Relaxed structures: P-3m1 SnS2(0001) on Fm-3m NaBr(100)

12 cells of SnS2(0001) on 8 of NaBr(100), with [5-1-40] along [01-3]; the film is strained by +4.5% and −4.8% in the plane and +0.4% along its normal. The learned potential PET-MAD placed the film on the substrate, for up to three pairs of terminations. DFT then relaxed up to 6 Å on each side of the interface, with the rest of the substrate held and the rest of the film rigid, and the same atoms of each slab alone.

The interface (56 Br, 56 Na, 96 S and 48 Sn atoms), relaxed in r2SCAN+rVV10:
256
Lattice="4.165 8.3299 0 -12.4949 8.3299 0 0 0 56" pbc="T T F"
Br -2.081 2.077 7.105
Br -6.246 6.242 7.105
Br -2.081 6.242 7.105
Br 2.084 6.242 7.105
Br -10.411 10.407 7.105
Br -6.246 10.407 7.105
Br -2.081 10.407 7.105
Br -6.246 14.572 7.105
Na -4.162 4.162 7.234
Na 0.003 4.162 7.234
Na -8.327 8.327 7.234
Na -4.162 8.327 7.234
Na 0.003 8.327 7.234
Na -8.327 12.492 7.234
Na -4.162 12.492 7.234
Na -8.327 16.657 7.234
Na -2.074 2.085 10.096
Br -4.165 4.162 10.133
Br 0 4.162 10.133
Na -6.239 6.25 10.096
Na -2.074 6.25 10.096
Na 2.091 6.25 10.096
Br -8.33 8.327 10.133
Br -4.165 8.327 10.133
Br 0 8.327 10.133
Br 4.165 8.327 10.133
Na -10.404 10.415 10.096
Na -6.239 10.415 10.096
Na -2.074 10.415 10.096
Br -8.33 12.492 10.133
Br -4.165 12.492 10.133
Na -6.239 14.58 10.096
Na 0 0 13.066
Br -2.083 2.083 13.066
Na -4.165 4.165 13.066
Na 0 4.165 13.066
Br -6.247 6.247 13.066
Br -2.083 6.247 13.066
Br 2.083 6.247 13.066
Na -8.33 8.33 13.066
Na -4.165 8.33 13.066
Na 0 8.33 13.066
Br -10.412 10.412 13.066
Br -6.247 10.412 13.066
Br -2.083 10.412 13.066
Na -8.33 12.495 13.066
Na -4.165 12.495 13.066
Br -6.247 14.577 13.066
Br 0 0 16.011
Na -2.083 2.083 16.011
Br -4.165 4.165 16.011
Br 0 4.165 16.011
Na -6.247 6.247 16.011
Na -2.083 6.247 16.011
Na 2.083 6.247 16.011
Br -8.33 8.33 16.011
Br -4.165 8.33 16.011
Br 0 8.33 16.011
Na -10.412 10.412 16.011
Na -6.247 10.412 16.011
Na -2.083 10.412 16.011
Br -8.33 12.495 16.011
Br -4.165 12.495 16.011
Na -6.247 14.577 16.011
Na 0 0 18.956
Br -2.083 2.083 18.956
Na -4.165 4.165 18.956
Na 0 4.165 18.956
Br -6.247 6.247 18.956
Br -2.083 6.247 18.956
Br 2.083 6.247 18.956
Na -8.33 8.33 18.956
Na -4.165 8.33 18.956
Na 0 8.33 18.956
Br -10.412 10.412 18.956
Br -6.247 10.412 18.956
Br -2.083 10.412 18.956
Na -8.33 12.495 18.956
Na -4.165 12.495 18.956
Br -6.247 14.577 18.956
Na -2.08 2.083 21.919
Br -4.171 4.157 21.882
Br 0.009 4.168 21.892
Na -6.253 6.249 21.913
Na -2.089 6.242 21.897
Na 2.094 6.256 21.925
Br -12.482 8.341 21.892
Br -8.323 8.344 21.892
Br -4.173 8.325 21.887
Br 0.001 8.325 21.886
Na -10.397 10.427 21.912
Na -6.241 10.419 21.924
Na -2.093 10.407 21.892
Br -8.316 12.51 21.892
Br -4.167 12.5 21.89
Na -6.233 14.59 21.913
Na -4.187 4.154 24.782
Na 0.018 4.173 24.798
Br -2.104 6.212 24.822
Na -8.315 8.348 24.812
Na -4.182 8.328 24.804
Na -0.006 8.319 24.784
Na -12.461 8.356 24.797
Br -2.113 10.404 24.813
Na -8.297 12.522 24.802
Na -4.167 12.502 24.814
Br -2.08 2.064 24.875
Br -6.268 6.263 24.865
Br 2.114 6.275 24.892
Br -6.238 10.425 24.895
Br -10.369 10.455 24.864
Br -6.212 14.601 24.867
S -8.402 7.576 28.081
S -4.868 8.917 28.114
S -8.079 11.056 28.109
S -4.554 12.41 28.083
S -7.745 14.514 28.146
S 1.287 4.784 28.201
S -5.193 5.443 28.172
S 1.651 8.27 28.228
S -11.563 9.641 28.175
S -1.379 10.328 28.232
S -2.138 3.424 28.252
S -1.754 6.887 28.259
Sn -7.441 5.71 29.534
Sn -7.112 9.183 29.538
Sn -10.602 7.795 29.605
Sn -3.619 10.568 29.58
Sn -10.247 11.264 29.626
Sn -6.784 12.655 29.577
Sn -1.215 1.546 29.686
Sn -4.327 3.634 29.727
Sn -0.866 5.019 29.731
Sn 2.6 6.405 29.651
Sn -3.972 7.102 29.655
Sn -0.516 8.493 29.754
S -6.212 7.338 31.032
S -9.284 9.402 31.047
S -5.838 10.796 31.011
S -5.47 14.263 31.018
S 3.898 8.008 31.123
S -2.751 8.755 31.14
S -2.412 12.216 31.082
S -8.945 12.871 31.089
S 0.089 3.145 31.152
S -3.068 5.279 31.181
S 0.442 6.625 31.18
S 0.779 10.118 31.195
S -2.105 3.398 34.135
S 1.366 4.786 34.135
S -5.229 5.48 34.135
S -1.758 6.869 34.135
S -8.353 7.563 34.135
S 1.713 8.257 34.135
S -4.882 8.951 34.135
S -11.476 9.645 34.135
S -1.411 10.339 34.135
S -8.006 11.034 34.135
S -4.535 12.422 34.135
S -7.659 14.504 34.135
Sn -1.187 1.549 35.604
Sn -4.311 3.632 35.604
Sn -0.84 5.02 35.604
Sn -7.435 5.714 35.604
Sn 2.631 6.408 35.604
Sn -3.964 7.103 35.604
Sn -10.558 7.797 35.604
Sn -0.493 8.491 35.604
Sn -7.088 9.185 35.604
Sn -3.617 10.573 35.604
Sn -10.211 11.268 35.604
Sn -6.74 12.656 35.604
S 0.076 3.171 37.073
S -3.047 5.254 37.073
S 0.423 6.642 37.073
S -6.171 7.336 37.073
S 3.894 8.03 37.073
S -2.701 8.724 37.073
S -9.295 9.419 37.073
S 0.77 10.113 37.073
S -5.824 10.807 37.073
S -2.353 12.195 37.073
S -8.948 12.889 37.073
S -5.477 14.278 37.073
S -2.105 3.398 40.084
S 1.366 4.786 40.084
S -5.229 5.48 40.084
S -1.758 6.869 40.084
S -8.353 7.563 40.084
S 1.713 8.257 40.084
S -4.882 8.951 40.084
S -11.476 9.645 40.084
S -1.411 10.339 40.084
S -8.006 11.034 40.084
S -4.535 12.422 40.084
S -7.659 14.504 40.084
Sn -1.187 1.549 41.553
Sn -4.311 3.632 41.553
Sn -0.84 5.02 41.553
Sn -7.435 5.714 41.553
Sn 2.631 6.408 41.553
Sn -3.964 7.103 41.553
Sn -10.558 7.797 41.553
Sn -0.493 8.491 41.553
Sn -7.088 9.185 41.553
Sn -3.617 10.573 41.553
Sn -10.211 11.268 41.553
Sn -6.74 12.656 41.553
S 0.076 3.171 43.022
S -3.047 5.254 43.022
S 0.423 6.642 43.022
S -6.171 7.336 43.022
S 3.894 8.03 43.022
S -2.701 8.724 43.022
S -9.295 9.419 43.022
S 0.77 10.113 43.022
S -5.824 10.807 43.022
S -2.353 12.195 43.022
S -8.948 12.889 43.022
S -5.477 14.278 43.022
S -2.051 3.415 46.023
S 1.419 4.803 46.023
S -5.175 5.497 46.023
S -1.704 6.885 46.023
S -8.299 7.58 46.023
S 1.767 8.274 46.023
S -4.828 8.968 46.023
S -11.422 9.662 46.023
S -1.357 10.356 46.023
S -7.952 11.05 46.023
S -4.481 12.439 46.023
S -7.605 14.521 46.023
Sn -1.129 1.566 47.491
Sn -4.252 3.649 47.491
Sn -0.782 5.037 47.491
Sn -7.376 5.731 47.491
Sn 2.689 6.425 47.491
Sn -3.905 7.12 47.491
Sn -10.5 7.814 47.491
Sn -0.434 8.508 47.491
Sn -7.029 9.202 47.491
Sn -3.558 10.59 47.491
Sn -10.153 11.284 47.491
Sn -6.682 12.673 47.491
S 0.133 3.188 48.959
S -2.99 5.271 48.959
S 0.48 6.659 48.959
S -6.114 7.353 48.959
S 3.951 8.047 48.959
S -2.643 8.742 48.959
S -9.238 9.436 48.959
S 0.828 10.13 48.959
S -5.767 10.824 48.959
S -2.296 12.212 48.959
S -8.891 12.906 48.959
S -5.42 14.295 48.959

The strained slab of P-3m1 SnS2(0001) alone (96 S and 48 Sn atoms), relaxed in r2SCAN+rVV10:
144
Lattice="4.165 8.3299 0 -12.4949 8.3299 0 0 0 34.56" pbc="T T F"
S -2.122 3.395 6.901
S 1.349 4.782 6.902
S -5.245 5.476 6.902
S -1.774 6.865 6.903
S -8.369 7.559 6.902
S 1.696 8.253 6.903
S -4.899 8.946 6.902
S -11.492 9.641 6.902
S -1.429 10.335 6.903
S -8.022 11.029 6.902
S -4.551 12.418 6.902
S -7.675 14.501 6.902
Sn -1.201 1.546 8.369
Sn -4.325 3.627 8.369
Sn -0.854 5.017 8.369
Sn -7.449 5.711 8.368
Sn 2.617 6.405 8.37
Sn -3.978 7.098 8.369
Sn -10.572 7.793 8.369
Sn -0.507 8.488 8.369
Sn -7.102 9.182 8.369
Sn -3.632 10.57 8.369
Sn -10.225 11.263 8.369
Sn -6.755 12.652 8.368
S 0.065 3.166 9.838
S -3.058 5.248 9.838
S 0.412 6.637 9.838
S -6.182 7.332 9.837
S 3.884 8.026 9.838
S -2.711 8.719 9.837
S -9.305 9.413 9.837
S 0.761 10.107 9.838
S -5.836 10.802 9.838
S -2.365 12.19 9.839
S -8.957 12.885 9.837
S -5.487 14.272 9.837
S -2.07 3.406 12.835
S 1.401 4.794 12.835
S -5.194 5.488 12.835
S -1.723 6.877 12.835
S -8.317 7.571 12.835
S 1.748 8.265 12.835
S -4.847 8.959 12.835
S -11.441 9.653 12.835
S -1.376 10.347 12.835
S -7.97 11.042 12.835
S -4.499 12.43 12.835
S -7.623 14.512 12.835
Sn -1.152 1.557 14.303
Sn -4.276 3.64 14.303
Sn -0.805 5.028 14.303
Sn -7.399 5.722 14.303
Sn 2.666 6.416 14.303
Sn -3.928 7.111 14.303
Sn -10.523 7.805 14.303
Sn -0.458 8.499 14.303
Sn -7.052 9.193 14.303
Sn -3.581 10.581 14.303
Sn -10.176 11.275 14.303
Sn -6.705 12.664 14.303
S 0.112 3.179 15.772
S -3.012 5.262 15.772
S 0.459 6.65 15.772
S -6.136 7.344 15.772
S 3.929 8.038 15.772
S -2.665 8.732 15.772
S -9.26 9.427 15.772
S 0.806 10.121 15.772
S -5.789 10.815 15.772
S -2.318 12.203 15.772
S -8.913 12.897 15.772
S -5.442 14.286 15.772
S -2.07 3.406 18.784
S 1.401 4.794 18.784
S -5.194 5.488 18.784
S -1.723 6.877 18.784
S -8.317 7.571 18.784
S 1.748 8.265 18.784
S -4.847 8.959 18.784
S -11.441 9.653 18.784
S -1.376 10.347 18.784
S -7.97 11.042 18.784
S -4.499 12.43 18.784
S -7.623 14.512 18.784
Sn -1.152 1.557 20.252
Sn -4.276 3.64 20.252
Sn -0.805 5.028 20.252
Sn -7.399 5.722 20.252
Sn 2.666 6.416 20.252
Sn -3.928 7.111 20.252
Sn -10.523 7.805 20.252
Sn -0.458 8.499 20.252
Sn -7.052 9.193 20.252
Sn -3.581 10.581 20.252
Sn -10.176 11.275 20.252
Sn -6.705 12.664 20.252
S 0.112 3.179 21.721
S -3.012 5.262 21.721
S 0.459 6.65 21.721
S -6.136 7.344 21.721
S 3.929 8.038 21.721
S -2.665 8.732 21.721
S -9.26 9.427 21.721
S 0.806 10.121 21.721
S -5.789 10.815 21.721
S -2.318 12.203 21.721
S -8.913 12.897 21.721
S -5.442 14.286 21.721
S -2.016 3.423 24.723
S 1.455 4.811 24.723
S -5.14 5.505 24.723
S -1.669 6.893 24.723
S -8.263 7.588 24.723
S 1.802 8.282 24.723
S -4.793 8.976 24.723
S -11.387 9.67 24.723
S -1.322 10.364 24.723
S -7.916 11.058 24.723
S -4.445 12.447 24.723
S -7.569 14.529 24.723
Sn -1.093 1.574 26.19
Sn -4.217 3.657 26.19
Sn -0.746 5.045 26.19
Sn -7.341 5.739 26.19
Sn 2.725 6.433 26.19
Sn -3.87 7.128 26.19
Sn -10.464 7.822 26.19
Sn -0.399 8.516 26.19
Sn -6.994 9.21 26.19
Sn -3.523 10.598 26.19
Sn -10.117 11.293 26.19
Sn -6.647 12.681 26.19
S 0.169 3.196 27.659
S -2.955 5.279 27.659
S 0.516 6.667 27.659
S -6.079 7.361 27.659
S 3.987 8.055 27.659
S -2.608 8.749 27.659
S -9.202 9.444 27.659
S 0.863 10.138 27.659
S -5.732 10.832 27.659
S -2.261 12.22 27.659
S -8.855 12.915 27.659
S -5.385 14.303 27.659
